Relaxed crystal structures

MgZr3N4 (I4/mmm), relaxed in r2SCAN+rVV10:
{"group": "I4/mmm", "cell": {"a": 4.522, "c": 9.084}, "sites": [["Mg", "2a", 0, 0, 0], ["Zr", "2b", 0, 0, 0.5], ["Zr", "4d", 0, 0.5, 0.25], ["N", "4c", 0, 0.5, 0], ["N", "4e", 0, 0, 0.2463]]}

CaHf3N4 (I4/mmm), relaxed in r2SCAN+rVV10:
{"group": "I4/mmm", "cell": {"a": 4.57, "c": 9.143}, "sites": [["Ca", "2a", 0, 0, 0], ["Hf", "2b", 0, 0, 0.5], ["Hf", "4d", 0, 0.5, 0.25], ["N", "4c", 0, 0.5, 0], ["N", "4e", 0, 0, 0.2578]]}

CaZr3N4 (I4/mmm), relaxed in r2SCAN+rVV10:
{"group": "I4/mmm", "cell": {"a": 4.619, "c": 9.256}, "sites": [["Ca", "2a", 0, 0, 0], ["Zr", "2b", 0, 0, 0.5], ["Zr", "4d", 0, 0.5, 0.25], ["N", "4c", 0, 0.5, 0], ["N", "4e", 0, 0, 0.2569]]}

MgTi3N4 (I4/mmm), relaxed in r2SCAN+rVV10:
{"group": "I4/mmm", "cell": {"a": 4.218, "c": 8.491}, "sites": [["Mg", "2a", 0, 0, 0], ["Ti", "2b", 0, 0, 0.5], ["Ti", "4d", 0, 0.5, 0.25], ["N", "4c", 0, 0.5, 0], ["N", "4e", 0, 0, 0.2518]]}

MgHf3N4 (I4/mmm), relaxed in r2SCAN+rVV10:
{"group": "I4/mmm", "cell": {"a": 4.468, "c": 8.978}, "sites": [["Mg", "2a", 0, 0, 0], ["Hf", "2b", 0, 0, 0.5], ["Hf", "4d", 0, 0.5, 0.25], ["N", "4c", 0, 0.5, 0], ["N", "4e", 0, 0, 0.2466]]}

MgTi3N4 (Pm-3m), relaxed in r2SCAN+rVV10:
{"group": "Pm-3m", "cell": {"a": 4.226}, "sites": [["Mg", "1a", 0, 0, 0], ["Ti", "3c", 0, 0.5, 0.5], ["N", "1b", 0.5, 0.5, 0.5], ["N", "3d", 0.5, 0, 0]]}

CaTi3N4 (Pm-3m), relaxed in r2SCAN+rVV10:
{"group": "Pm-3m", "cell": {"a": 4.357}, "sites": [["Ca", "1a", 0, 0, 0], ["Ti", "3c", 0, 0.5, 0.5], ["N", "1b", 0.5, 0.5, 0.5], ["N", "3d", 0.5, 0, 0]]}

SrZr3N4 (Pm-3m), relaxed in r2SCAN+rVV10:
{"group": "Pm-3m", "cell": {"a": 4.712}, "sites": [["Sr", "1a", 0, 0, 0], ["Zr", "3c", 0, 0.5, 0.5], ["N", "1b", 0.5, 0.5, 0.5], ["N", "3d", 0.5, 0, 0]]}
